Relaxed surfaces of GaTaO4 (P2/c)

Miller indices refer to the conventional cell with roughly a = 4.6 Å, b = 5.6 Å, c = 5.0 Å, beta = 90.3°. A slab's termination, or an adsorbate's site, needn't be the most stable one. Unless it was free, the lattice is the bulk crystal's, which may come from another functional.

A (010) slab with H2O added as an adsorbate (8 Ga, 2 H, 33 O and 8 Ta atoms), relaxed in r2SCAN with the first 16 atoms held:
51
Lattice="-4.5488 4.9657 0 -4.6409 -4.9657 0 0 0 24.7792" pbc="T T F"
O -5.805 -2.281 6.203
O -8.016 -0.194 6.203
O -3.421 -0.193 6.203
O -5.759 2.684 6.203
Ga -6.888 1.245 6.737
Ga -2.292 1.246 6.737
Ta -4.612 -1.237 7.242
Ta -4.567 3.728 7.242
O -3.57 -2.82 7.765
O -5.656 0.345 7.765
O -1.061 0.346 7.765
O -3.524 2.145 7.765
O -5.667 -2.097 8.965
O -8.154 -0.378 8.965
O -3.559 -0.378 8.965
O -5.62 2.869 8.965
Ta -4.64 -3.716 9.396
Ta -4.59 1.241 9.394
Ga -6.923 -1.249 10.195
Ga -2.296 -1.228 10.204
O -3.376 -2.856 10.527
O -5.858 0.392 10.514
O -1.242 0.392 10.532
O -3.343 2.09 10.515
O -5.872 -2.129 11.696
O -7.954 -0.388 11.781
O -3.36 -0.388 11.756
O -5.797 2.9 11.793
Ga -6.878 1.25 12.041
Ga -2.306 1.234 12.101
Ta -4.583 -1.364 12.843
Ta -4.543 3.757 12.95
O -3.571 -2.909 13.304
O -5.68 0.331 13.259
O -3.543 2.1 13.307
O -1.073 0.388 13.386
O -5.743 -2.162 14.386
O -3.612 -0.419 14.494
O -5.665 2.785 14.496
O -8.244 -0.387 14.714
Ta -4.78 1.112 14.865
Ta -4.839 -3.729 15.205
Ga -2.396 -1.355 15.519
Ga -6.877 -1.321 15.651
O -3.439 -2.774 16.081
O -1.377 0.06 16.144
O -5.855 0.247 16.06
O -3.541 2.132 16.104
H -2.982 1.663 16.748
O -5.883 -2.43 16.88
H -5.17 -1.959 17.319

A (010) slab with H2O added as an adsorbate (8 Ga, 2 H, 33 O and 8 Ta atoms), relaxed in r2SCAN with the first 16 atoms held:
51
Lattice="-4.5488 4.9657 0 -4.6409 -4.9657 0 0 0 24.7792" pbc="T T F"
O -5.805 -2.281 6.203
O -8.016 -0.194 6.203
O -3.421 -0.193 6.203
O -5.759 2.684 6.203
Ga -6.888 1.245 6.737
Ga -2.292 1.246 6.737
Ta -4.612 -1.237 7.242
Ta -4.567 3.728 7.242
O -3.57 -2.82 7.765
O -5.656 0.345 7.765
O -1.061 0.346 7.765
O -3.524 2.145 7.765
O -5.667 -2.097 8.965
O -8.154 -0.378 8.965
O -3.559 -0.378 8.965
O -5.62 2.869 8.965
Ta -4.637 -3.72 9.397
Ta -4.59 1.245 9.396
Ga -6.912 -1.24 10.194
Ga -2.315 -1.235 10.199
O -3.38 -2.868 10.528
O -5.845 0.39 10.521
O -1.25 0.394 10.529
O -3.336 2.096 10.525
O -5.866 -2.102 11.744
O -7.954 -0.381 11.756
O -3.361 -0.396 11.762
O -5.809 2.884 11.752
Ga -2.293 1.234 12.085
Ga -6.889 1.256 12.068
Ta -4.637 -1.24 12.889
Ta -4.547 3.72 12.892
O -3.579 -2.871 13.325
O -5.658 0.384 13.283
O -1.036 0.388 13.327
O -3.536 2.101 13.301
O -5.691 -2.139 14.509
O -3.569 -0.336 14.51
O -5.662 2.848 14.493
O -8.128 -0.37 14.584
Ta -4.614 -3.729 15.004
Ta -4.635 1.245 15.013
Ga -2.321 -1.209 15.522
Ga -6.875 -1.297 15.69
O -3.486 -2.624 16.109
O -1.209 0.246 16.088
O -5.822 0.272 16.064
O -3.49 2.253 16.087
H -5.029 -2.06 17.321
H -6.277 -2.988 17.434
O -6 -2.056 17.43

A (010) slab with NH3 added as an adsorbate (8 Ga, 3 H, 1 N, 32 O and 8 Ta atoms), relaxed in r2SCAN with the first 16 atoms held:
52
Lattice="-4.5488 4.9657 0 -4.6409 -4.9657 0 0 0 24.7792" pbc="T T F"
O -5.805 -2.281 6.203
O -8.016 -0.194 6.203
O -3.421 -0.193 6.203
O -5.759 2.684 6.203
Ga -6.888 1.245 6.737
Ga -2.292 1.246 6.737
Ta -4.612 -1.237 7.242
Ta -4.567 3.728 7.242
O -3.57 -2.82 7.765
O -5.656 0.345 7.765
O -1.061 0.346 7.765
O -3.524 2.145 7.765
O -5.667 -2.097 8.965
O -8.154 -0.378 8.965
O -3.559 -0.378 8.965
O -5.62 2.869 8.965
Ta -4.638 -3.713 9.398
Ta -4.592 1.24 9.396
Ga -6.927 -1.245 10.188
Ga -2.3 -1.232 10.198
O -3.377 -2.864 10.542
O -5.853 0.384 10.518
O -1.238 0.39 10.529
O -3.346 2.096 10.513
O -5.875 -2.136 11.687
O -3.35 -0.395 11.742
O -7.947 -0.374 11.799
O -5.802 2.899 11.786
Ga -2.289 1.219 12.101
Ga -6.889 1.263 12.073
Ta -4.649 -1.274 12.82
Ta -4.535 3.727 12.937
O -5.671 0.347 13.251
O -3.521 2.098 13.288
O -3.604 -2.886 13.361
O -1.06 0.375 13.392
O -5.726 -2.136 14.389
O -3.607 -0.41 14.459
O -5.621 2.785 14.465
O -8.263 -0.389 14.79
Ta -4.675 1.153 14.983
Ta -4.697 -3.644 15.116
Ga -2.385 -1.382 15.371
Ga -6.866 -1.384 15.736
O -3.308 -2.798 16.033
O -5.825 0.226 16.073
O -3.474 2.046 16.084
O -1.462 0.051 16.18
H -2.156 0.693 16.44
N -5.694 -2.454 16.917
H -4.942 -1.92 17.332
H -6.161 -2.936 17.675

A (010) slab with NH3 added as an adsorbate (8 Ga, 3 H, 1 N, 32 O and 8 Ta atoms), relaxed in r2SCAN with the first 16 atoms held:
52
Lattice="-4.5488 4.9657 0 -4.6409 -4.9657 0 0 0 24.7792" pbc="T T F"
O -5.805 -2.281 6.203
O -8.016 -0.194 6.203
O -3.421 -0.193 6.203
O -5.759 2.684 6.203
Ga -6.888 1.245 6.737
Ga -2.292 1.246 6.737
Ta -4.612 -1.237 7.242
Ta -4.567 3.728 7.242
O -3.57 -2.82 7.765
O -5.656 0.345 7.765
O -1.061 0.346 7.765
O -3.524 2.145 7.765
O -5.667 -2.097 8.965
O -8.154 -0.378 8.965
O -3.559 -0.378 8.965
O -5.62 2.869 8.965
Ta -4.635 -3.72 9.396
Ta -4.59 1.245 9.395
Ga -6.909 -1.235 10.194
Ga -2.316 -1.24 10.199
O -3.38 -2.871 10.529
O -5.845 0.396 10.523
O -1.251 0.394 10.527
O -3.335 2.1 10.518
O -7.954 -0.374 11.749
O -3.372 -0.396 11.748
O -5.868 -2.096 11.754
O -5.819 2.89 11.767
Ga -2.29 1.234 12.065
Ga -6.888 1.258 12.084
Ta -4.634 -1.23 12.89
Ta -4.542 3.732 12.894
O -3.599 -2.865 13.329
O -5.647 0.388 13.295
O -1.049 0.398 13.327
O -3.518 2.109 13.277
O -3.514 -0.361 14.477
O -8.132 -0.336 14.532
O -5.603 2.83 14.516
O -5.699 -2.098 14.592
Ta -4.662 -3.705 15.011
Ta -4.539 1.241 15.003
Ga -2.312 -1.264 15.513
Ga -6.946 -1.172 15.708
O -3.43 -2.71 16.092
O -5.657 0.241 16.097
O -1.156 0.16 16.11
O -3.343 2.173 16.069
H -4.143 4.465 17.406
N -7.772 -0.557 17.527
H -7.408 0.365 17.74
H -7.565 -1.207 18.274

A (010) slab (8 Ga, 32 O and 8 Ta atoms), relaxed in r2SCAN with the first 16 atoms held:
48
Lattice="-4.5488 4.9657 0 -4.6409 -4.9657 0 0 0 24.7792" pbc="T T F"
O -5.805 -2.281 6.203
O -8.016 -0.194 6.203
O -3.421 -0.193 6.203
O -5.759 2.684 6.203
Ga -6.888 1.245 6.737
Ga -2.292 1.246 6.737
Ta -4.612 -1.237 7.242
Ta -4.567 3.728 7.242
O -3.57 -2.82 7.765
O -5.656 0.345 7.765
O -1.061 0.346 7.765
O -3.524 2.145 7.765
O -5.667 -2.097 8.965
O -8.154 -0.378 8.965
O -3.559 -0.378 8.965
O -5.62 2.869 8.965
Ta -4.636 -3.72 9.397
Ta -4.59 1.245 9.398
Ga -6.91 -1.237 10.195
Ga -2.315 -1.238 10.196
O -3.382 -2.869 10.527
O -5.844 0.394 10.527
O -1.249 0.394 10.527
O -3.337 2.097 10.527
O -5.867 -2.09 11.75
O -3.36 -0.385 11.75
O -7.955 -0.386 11.75
O -5.821 2.876 11.751
Ga -6.888 1.246 12.085
Ga -2.293 1.245 12.083
Ta -4.613 -1.238 12.88
Ta -4.567 3.729 12.88
O -3.583 -2.861 13.313
O -5.644 0.385 13.312
O -1.048 0.386 13.313
O -3.536 2.105 13.313
O -5.68 -2.138 14.512
O -8.14 -0.336 14.512
O -3.546 -0.337 14.512
O -5.634 2.827 14.513
Ta -4.636 -3.72 15.036
Ta -4.589 1.247 15.036
Ga -6.909 -1.236 15.541
Ga -2.316 -1.238 15.542
O -3.444 -2.677 16.076
O -5.782 0.203 16.075
O -1.187 0.202 16.075
O -3.397 2.29 16.075
